Relaxed structures from a DFT study of the reaction (O)2Zr(NMe2)2* + H2O → (O)2Zr(NMe2)(OH)* + HNMe2 (co-reactant's ligand exchange; following O-H* + Zr(NMe2)4 → O-Zr(NMe2)3* + HNMe2 and then O-H* + O-Zr(NMe2)3* → (O)2Zr(NMe2)2* + HNMe2; the grafted Zr is bonded to four O of the surface) on hydroxylated monoclinic ZrO2(-111), with 4.5 bridging OH per nm²

They can include metastable forms and reference structures, such as a clean host or a free molecule. Learned potentials proposed many of the starting structures, and made any amorphous part.

A slab (C2H17NO79Zr37), relaxed in r2SCAN+rVV10 with the first 45 atoms held:
136
Lattice="11.9703 0 0 -4.9808 11.1149 0 0 0 27.5" pbc="T T F"
H 0.136 2.003 6.001
H 6.455 5.707 6.001
H 0.808 9.414 6
H 7.439 2.71 6.131
H 1.79 6.416 6.131
H -3.862 10.115 6.135
O -0.314 2.757 6.399
O 6.005 6.461 6.4
O 0.357 10.167 6.4
O 7.946 3.331 6.665
O 2.297 7.037 6.664
O -3.355 10.739 6.665
O 10.665 0.424 7.316
O 5.014 4.129 7.315
O -0.636 7.834 7.316
O 4.15 0.677 7.63
O 8.146 0.699 7.563
Zr 9.684 2.355 7.648
O -1.501 4.382 7.631
O 2.496 4.404 7.561
Zr 4.033 6.059 7.648
O -3.154 8.109 7.562
O 4.819 8.087 7.63
Zr -1.617 9.764 7.648
Zr 3.741 2.632 8.046
Zr -1.91 6.337 8.046
Zr 4.411 10.042 8.046
Zr 6.226 0.108 8.101
Zr 0.575 3.813 8.1
Zr 6.894 7.518 8.101
O 1.75 2.014 8.175
O 8.07 5.719 8.178
O 2.42 9.424 8.178
Zr 0.501 0.4 8.405
Zr 6.821 4.106 8.405
Zr 1.17 7.811 8.405
O 5.89 2.14 8.743
O 0.24 5.845 8.743
O 6.559 9.55 8.743
O -0.659 2.231 9.026
O 5.661 5.936 9.027
O 0.01 9.641 9.027
O 8.57 3.07 9.241
O 2.919 6.775 9.241
O -2.731 10.48 9.24
O 3.805 2.992 9.991
O -1.861 6.725 9.987
O 4.465 10.413 9.995
O 6.692 0.197 10.33
O 1.032 3.899 10.305
O 7.349 7.608 10.335
O 0.242 0.313 10.545
O 6.573 4.009 10.549
O 0.907 7.726 10.546
Zr 5.563 2.019 10.837
Zr -0.092 5.741 10.839
Zr 6.213 9.454 10.896
O 4.242 0.469 11.037
O -1.406 4.176 11.009
O 4.913 7.868 11.048
Zr -0.268 2.332 11.151
Zr 6.038 6.038 11.167
Zr 0.39 9.756 11.165
Zr 8.638 3.57 11.257
Zr 2.965 7.245 11.26
Zr -2.689 10.963 11.265
O 9.734 1.743 11.426
O 4.085 5.42 11.385
O -1.566 9.141 11.418
Zr 8.495 0.116 11.615
Zr 2.778 3.856 11.576
Zr -2.889 7.577 11.593
O 1.797 1.873 11.858
O 8.094 5.579 11.894
O 2.445 9.276 11.896
O 7.314 1.975 12.136
O 1.639 5.681 12.094
O -4.009 9.419 12.143
O -1.136 6.584 12.436
O 4.6 2.917 12.45
O 5.243 10.334 12.48
O -0.226 2.797 13.144
O 6.062 6.434 13.206
O 0.423 10.242 13.188
O 8.957 3.693 13.445
O 3.307 7.296 13.381
O -2.426 11.067 13.433
O 2.455 3.746 13.666
O -3.24 7.46 13.703
O 8.132 0.017 13.751
Zr 1.513 1.822 14.037
Zr 2.143 9.15 14.013
Zr 7.823 5.489 14.051
Zr 7.74 2.042 14.19
Zr 2.12 5.765 14.318
O 0.91 7.579 14.261
Zr 4.622 3.235 14.401
Zr -1.092 6.985 14.365
Zr -3.568 9.512 14.365
O 6.651 3.836 14.5
Zr 5.164 10.581 14.643
O 0.211 0.239 14.682
O 6.448 8.846 14.732
O -1.488 8.934 14.723
O 5.859 1.448 14.831
Zr -1.24 3.679 14.758
O 0.162 5.244 14.764
O 4.193 5.182 14.795
Zr 4.943 7.192 14.788
Zr -0.694 10.945 14.797
O 9.693 1.735 14.994
O 3.354 1.746 15.087
O 3.897 9.03 15.098
O -2.363 5.484 15.159
O 0.487 2.664 15.597
O 6.688 6.301 15.782
O 1.022 9.953 15.763
O 2.959 6.756 16.04
O -2.532 10.493 16.091
H 7.185 6.919 16.327
H 1.557 10.543 16.305
H 2.519 7.52 16.429
H 2.064 0.09 16.623
O 5.337 10.875 16.647
Zr -0.569 1.341 16.747
H 8.385 2.536 17.008
N 10.36 3.277 17.093
H 8.498 4.295 17.263
C 8.958 3.327 17.503
H 0.205 4.238 17.577
H -1.232 5.272 17.71
C -0.844 4.257 17.875
O 0.769 0.99 18.159
H 8.85 3.167 18.584
H 0.912 0.274 18.78
H -0.906 4.049 18.95

A slab (C2H17NO79Zr37), relaxed in r2SCAN+rVV10 with the first 45 atoms held:
136
Lattice="11.9703 0 0 -4.9808 11.1149 0 0 0 27.5" pbc="T T F"
H 0.136 2.003 6.001
H 6.455 5.707 6.001
H 0.808 9.414 6
H 7.439 2.71 6.131
H 1.79 6.416 6.131
H -3.862 10.115 6.135
O -0.314 2.757 6.399
O 6.005 6.461 6.4
O 0.357 10.167 6.4
O 7.946 3.331 6.665
O 2.297 7.037 6.664
O -3.355 10.739 6.665
O 10.665 0.424 7.316
O 5.014 4.129 7.315
O -0.636 7.834 7.316
O 4.15 0.677 7.63
O 8.146 0.699 7.563
Zr 9.684 2.355 7.648
O -1.501 4.382 7.631
O 2.496 4.404 7.561
Zr 4.033 6.059 7.648
O -3.154 8.109 7.562
O 4.819 8.087 7.63
Zr -1.617 9.764 7.648
Zr 3.741 2.632 8.046
Zr -1.91 6.337 8.046
Zr 4.411 10.042 8.046
Zr 6.226 0.108 8.101
Zr 0.575 3.813 8.1
Zr 6.894 7.518 8.101
O 1.75 2.014 8.175
O 8.07 5.719 8.178
O 2.42 9.424 8.178
Zr 0.501 0.4 8.405
Zr 6.821 4.106 8.405
Zr 1.17 7.811 8.405
O 5.89 2.14 8.743
O 0.24 5.845 8.743
O 6.559 9.55 8.743
O -0.659 2.231 9.026
O 5.661 5.936 9.027
O 0.01 9.641 9.027
O 8.57 3.07 9.241
O 2.919 6.775 9.241
O -2.731 10.48 9.24
O 3.806 3.005 9.991
O -1.855 6.728 9.996
O 4.471 10.431 9.979
O 6.686 0.195 10.314
O 1.034 3.907 10.317
O 7.351 7.604 10.329
O 0.24 0.313 10.549
O 6.577 4.024 10.549
O 0.903 7.718 10.538
Zr 5.553 2.026 10.831
Zr -0.097 5.746 10.86
Zr 6.21 9.454 10.89
O 4.244 0.466 11.029
O -1.406 4.183 10.999
O 4.91 7.862 11.025
Zr 0.398 9.743 11.124
Zr -0.267 2.336 11.174
Zr 6.043 6.047 11.171
Zr 8.643 3.59 11.257
Zr 2.969 7.243 11.253
Zr -2.689 10.956 11.266
O 4.087 5.422 11.399
O -1.551 9.139 11.43
O 9.742 1.752 11.452
Zr 8.486 0.12 11.588
Zr 2.776 3.862 11.586
Zr -2.881 7.575 11.6
O 1.815 1.865 11.845
O 8.099 5.603 11.903
O 2.44 9.268 11.865
O 7.312 1.994 12.092
O 1.639 5.691 12.114
O -4.006 9.402 12.117
O 5.173 10.279 12.45
O 4.598 2.912 12.459
O -1.123 6.606 12.487
O 0.451 10.251 13.149
O -0.184 2.872 13.153
O 6.076 6.472 13.211
O 8.959 3.737 13.439
O 3.302 7.322 13.386
O -2.357 11.034 13.448
O 8.087 0.021 13.704
O 2.468 3.744 13.677
O -3.19 7.503 13.73
Zr 1.544 1.781 14.007
Zr 2.199 9.146 13.999
Zr 7.729 2.075 14.132
Zr 7.837 5.503 14.067
O 0.143 0.225 14.176
Zr 2.099 5.776 14.328
O 0.876 7.623 14.266
Zr -3.669 9.536 14.35
Zr 4.605 3.254 14.41
Zr -1.108 7.033 14.435
O 6.637 3.864 14.48
Zr 5.155 10.706 14.587
O 6.421 8.867 14.742
Zr -0.584 10.963 14.676
O 5.866 1.458 14.805
O 9.627 1.731 14.836
Zr -1.217 3.61 14.815
O 4.176 5.204 14.804
O 0.161 5.266 14.829
Zr 4.946 7.235 14.788
O 3.386 1.698 15.088
O -1.602 9.065 15.059
O 3.918 9.095 15.098
O -2.347 5.483 15.183
O 0.57 2.541 15.614
O 1.072 9.976 15.736
O 6.683 6.322 15.782
O 2.951 6.81 16.026
H 1.616 10.597 16.232
O -3.537 10.722 16.255
H 7.176 6.904 16.367
H 2.505 7.567 16.424
O 5.49 11.003 16.586
Zr -0.126 1.146 16.941
H -2.923 10.408 16.927
H 8.648 2.068 17.072
N 10.501 3.062 17.06
H 8.531 3.833 17.351
C 9.129 2.928 17.545
H 0.228 4.245 17.499
C -0.797 4.109 17.847
H -1.321 5.072 17.755
H 9.106 2.756 18.63
O 0.513 1.204 18.799
H -0.764 3.842 18.911
H 0.341 0.745 19.62

A slab (C2H17NO79Zr37), relaxed in r2SCAN+rVV10 with the first 45 atoms held:
136
Lattice="11.9703 0 0 -4.9808 11.1149 0 0 0 27.5" pbc="T T F"
H 0.136 2.003 6.001
H 6.455 5.707 6.001
H 0.808 9.414 6
H 7.439 2.71 6.131
H 1.79 6.416 6.131
H -3.862 10.115 6.135
O -0.314 2.757 6.399
O 6.005 6.461 6.4
O 0.357 10.167 6.4
O 7.946 3.331 6.665
O 2.297 7.037 6.664
O -3.355 10.739 6.665
O 10.665 0.424 7.316
O 5.014 4.129 7.315
O -0.636 7.834 7.316
O 4.15 0.677 7.63
O 8.146 0.699 7.563
Zr 9.684 2.355 7.648
O -1.501 4.382 7.631
O 2.496 4.404 7.561
Zr 4.033 6.059 7.648
O -3.154 8.109 7.562
O 4.819 8.087 7.63
Zr -1.617 9.764 7.648
Zr 3.741 2.632 8.046
Zr -1.91 6.337 8.046
Zr 4.411 10.042 8.046
Zr 6.226 0.108 8.101
Zr 0.575 3.813 8.1
Zr 6.894 7.518 8.101
O 1.75 2.014 8.175
O 8.07 5.719 8.178
O 2.42 9.424 8.178
Zr 0.501 0.4 8.405
Zr 6.821 4.106 8.405
Zr 1.17 7.811 8.405
O 5.89 2.14 8.743
O 0.24 5.845 8.743
O 6.559 9.55 8.743
O -0.659 2.231 9.026
O 5.661 5.936 9.027
O 0.01 9.641 9.027
O 8.57 3.07 9.241
O 2.919 6.775 9.241
O -2.731 10.48 9.24
O 3.807 2.991 9.985
O -1.864 6.722 9.996
O 4.474 10.416 9.983
O 6.678 0.195 10.323
O 1.03 3.904 10.307
O 7.354 7.605 10.334
O 6.576 4.02 10.544
O 0.898 7.721 10.544
O 0.243 0.306 10.551
Zr 5.554 2.024 10.832
Zr -0.1 5.751 10.856
Zr 6.221 9.448 10.888
O -1.403 4.179 11.002
O 4.244 0.462 11.085
O 4.919 7.868 11.05
Zr -0.273 2.335 11.155
Zr 6.045 6.042 11.173
Zr 2.965 7.247 11.249
Zr 0.392 9.747 11.178
Zr 8.643 3.585 11.256
Zr -2.686 10.931 11.275
O 9.738 1.746 11.427
O 4.086 5.427 11.37
O -1.571 9.131 11.419
Zr 8.479 0.121 11.575
Zr 2.784 3.88 11.553
Zr -2.887 7.563 11.609
O 1.822 1.858 11.819
O 2.459 9.268 11.847
O 8.097 5.587 11.902
O 7.315 1.99 12.092
O 1.635 5.691 12.095
O -4.013 9.401 12.152
O 4.611 2.945 12.436
O -1.135 6.597 12.482
O 5.222 10.328 12.453
O -0.208 2.818 13.148
O 6.062 6.416 13.215
O 0.415 10.127 13.21
O 8.963 3.708 13.438
O 3.293 7.292 13.377
O -2.433 11.024 13.534
O 2.466 3.755 13.627
O 8.084 0 13.68
O -3.23 7.452 13.731
Zr 1.59 1.827 13.944
Zr 2.149 9.112 13.979
Zr 7.737 2.055 14.133
Zr 7.841 5.472 14.072
Zr 2.093 5.76 14.33
O 0.873 7.554 14.288
Zr 4.624 3.255 14.391
Zr -1.121 6.991 14.438
Zr -3.629 9.475 14.41
O 0.124 0.28 14.49
O 6.656 3.837 14.519
Zr 5.08 10.626 14.548
O 6.403 8.854 14.695
O 5.86 1.447 14.756
Zr -1.199 3.571 14.837
O 0.158 5.211 14.824
O 4.171 5.184 14.807
Zr 4.939 7.203 14.784
O 9.632 1.696 14.858
Zr -0.582 11.004 14.875
O -1.638 8.948 15.011
O 3.364 1.767 15.053
O 3.898 9.05 15.085
O -2.347 5.428 15.206
O 0.629 2.575 15.571
O 1.191 9.922 15.711
O 6.684 6.314 15.779
O 2.954 6.782 16.032
H 7.173 6.865 16.396
H 2.51 7.554 16.403
H 1.694 10.431 16.352
Zr -0.045 0.904 16.537
O -3.541 10.511 16.495
O 5.42 10.931 16.572
H -2.585 10.616 16.795
O -1.019 10.949 16.894
N 10.674 2.845 17.123
H 8.817 1.863 17.186
H -0.632 10.176 17.316
H 8.729 3.614 17.543
H 0.412 4.028 17.516
C 9.326 2.697 17.671
C -0.595 3.874 17.905
H -1.124 4.838 17.869
H 9.349 2.485 18.749
H -0.524 3.596 18.967
